Relaxed structures: Fm-3m Ag(100) on Im-3 IrP3(100)

8 cells of Ag(100) on 1 of IrP3(100), with [010] along [001]; the film is strained by −1.8% and −1.8% in the plane and +2.5% along its normal. The learned potential PET-MAD placed the film on the substrate, for up to three pairs of terminations. DFT then relaxed up to 6 Å on each side of the interface, with the rest of the substrate held and the rest of the film rigid, and the same atoms of each slab alone.

The interface (Ag48Ir24P72), relaxed in r2SCAN+rVV10:
144
Lattice="8.0195 0 0 0 8.0195 0 0 0 50.4" pbc="T T F"
P 8.014 2.872 7.702
P 8.017 5.144 7.697
P 2.932 0 8.364
P 5.08 0.001 8.364
P 4.004 2.99 8.613
P 4.005 5.03 8.616
Ir 1.95 2.015 9.135
Ir 6.06 2.014 9.137
Ir 1.949 6.005 9.135
Ir 6.061 6.006 9.138
P 8.017 1.093 9.972
P 1.126 4.01 10.006
P 6.882 4.009 10.006
P 8.016 6.927 9.968
P 2.884 1.181 11.078
P 5.126 1.181 11.079
P 2.885 6.838 11.079
P 5.126 6.838 11.081
P 1.169 4.01 12.23
P 6.849 4.011 12.229
P 0.001 1.115 12.296
P 0 6.907 12.296
Ir 2.005 2.005 13.1
Ir 6.015 2.005 13.1
Ir 2.005 6.015 13.1
Ir 6.015 6.015 13.1
P 4.01 2.895 13.936
P 4.01 5.125 13.936
P 2.841 0 13.99
P 5.178 0 13.99
P 1.115 2.841 15.105
P 6.904 2.841 15.105
P 1.115 5.178 15.105
P 6.904 5.178 15.105
P 2.841 0 16.22
P 5.178 0 16.22
P 4.01 2.895 16.273
P 4.01 5.125 16.273
Ir 2.005 2.005 17.11
Ir 6.015 2.005 17.11
Ir 2.005 6.015 17.11
Ir 6.015 6.015 17.11
P 0 1.115 17.946
P 0 6.904 17.946
P 1.169 4.01 17.999
P 6.851 4.01 17.999
P 2.895 1.169 19.114
P 5.125 1.169 19.114
P 2.895 6.851 19.114
P 5.125 6.851 19.114
P 1.169 4.01 20.23
P 6.851 4.01 20.23
P 0 1.115 20.283
P 0 6.904 20.283
Ir 2.005 2.005 21.119
Ir 6.015 2.005 21.119
Ir 2.005 6.015 21.119
Ir 6.015 6.015 21.119
P 2.841 0 22.009
P 5.178 0 22.009
P 4.01 2.895 21.956
P 4.01 5.125 21.956
P 1.115 2.841 23.124
P 6.904 2.841 23.124
P 1.115 5.178 23.124
P 6.904 5.178 23.124
P 2.841 0 24.239
P 5.178 0 24.239
P 4.01 2.895 24.293
P 4.01 5.125 24.293
Ir 2.005 2.005 25.129
Ir 6.015 2.005 25.129
Ir 2.005 6.015 25.129
Ir 6.015 6.015 25.129
P 0 1.114 25.919
P 0 6.906 25.918
P 1.169 4.01 25.995
P 6.851 4.01 25.995
P 2.891 1.179 27.164
P 5.129 1.179 27.164
P 2.89 6.84 27.164
P 5.128 6.841 27.164
P -0.001 1.099 28.226
P 1.153 4.009 28.217
P 6.866 4.01 28.217
P 0 6.92 28.226
Ir 1.947 2.006 29.112
Ir 6.072 2.007 29.112
Ir 1.947 6.012 29.112
Ir 6.073 6.013 29.112
P 4.009 2.961 29.782
P 4.01 5.059 29.782
P 5.155 0 30.077
P 2.864 8.019 30.077
P 0 2.825 30.567
P 0 5.193 30.567
Ag 1.992 1.996 32.184
Ag 6.027 1.994 32.183
Ag 4.011 4.01 32.205
Ag 1.991 6.022 32.184
Ag 6.027 6.025 32.183
Ag 0.001 0 32.426
Ag 4.008 8.018 32.368
Ag 8.017 4.009 32.761
Ag 2.03 -0.001 34.405
Ag 5.987 -0.001 34.404
Ag 4.009 2.019 34.355
Ag 4.009 5.999 34.355
Ag 8.018 1.94 34.503
Ag 2.094 4.009 34.459
Ag 5.923 4.009 34.46
Ag 8.019 6.078 34.503
Ag 0 0 36.541
Ag 4.009 0 36.473
Ag 2.027 2 36.505
Ag 5.992 2 36.505
Ag 0 4.009 36.473
Ag 4.009 4.009 36.545
Ag 2.027 6.019 36.505
Ag 5.992 6.019 36.505
Ag 2.005 0 38.594
Ag 6.014 0 38.594
Ag 0 2.005 38.594
Ag 4.01 2.005 38.594
Ag 2.005 4.009 38.594
Ag 6.014 4.009 38.594
Ag 0 6.014 38.594
Ag 4.01 6.014 38.594
Ag 2.001 2.001 40.693
Ag 6.01 2.001 40.693
Ag 4.005 4.006 40.693
Ag 8.015 4.006 40.693
Ag 2.001 6.011 40.693
Ag 6.01 6.011 40.693
Ag 4.005 8.016 40.693
Ag 8.015 8.016 40.693
Ag 4.005 2.002 42.754
Ag 8.015 2.002 42.754
Ag 2 4.007 42.754
Ag 6.01 4.007 42.754
Ag 4.005 6.012 42.754
Ag 8.015 6.012 42.754
Ag 2 8.017 42.754
Ag 6.01 8.017 42.754

The strained slab of Fm-3m Ag(100) alone (Ag48), relaxed in r2SCAN+rVV10:
48
Lattice="8.0195 0 0 0 8.0195 0 0 0 24" pbc="T T F"
Ag 2.003 2.003 6.795
Ag 6.013 2.003 6.795
Ag 4.008 4.008 6.795
Ag 8.017 4.008 6.795
Ag 2.003 6.013 6.795
Ag 6.013 6.013 6.795
Ag 4.008 8.018 6.795
Ag 8.017 8.018 6.795
Ag 4.008 2.003 8.856
Ag 8.018 2.003 8.856
Ag 2.003 4.008 8.856
Ag 6.013 4.008 8.856
Ag 4.008 6.012 8.856
Ag 8.018 6.012 8.856
Ag 2.003 8.017 8.856
Ag 6.013 8.017 8.856
Ag 2.005 2.003 10.955
Ag 6.014 2.003 10.955
Ag 0 4.008 10.955
Ag 4.01 4.008 10.955
Ag 2.005 6.013 10.955
Ag 6.014 6.013 10.955
Ag 0 8.018 10.955
Ag 4.01 8.018 10.955
Ag 0.001 2.004 13.045
Ag 4.011 2.004 13.045
Ag 2.006 4.008 13.045
Ag 6.016 4.008 13.045
Ag 0.001 6.013 13.045
Ag 4.011 6.013 13.045
Ag 2.006 8.018 13.045
Ag 6.016 8.018 13.045
Ag 2.002 2.001 15.144
Ag 6.012 2.001 15.144
Ag 4.007 4.005 15.144
Ag 8.017 4.005 15.144
Ag 2.002 6.01 15.144
Ag 6.012 6.01 15.144
Ag 4.007 8.015 15.144
Ag 8.017 8.015 15.144
Ag 4.007 2.002 17.205
Ag 8.016 2.002 17.205
Ag 2.002 4.006 17.205
Ag 6.011 4.006 17.205
Ag 4.007 6.011 17.205
Ag 8.016 6.011 17.205
Ag 2.002 8.016 17.205
Ag 6.011 8.016 17.205
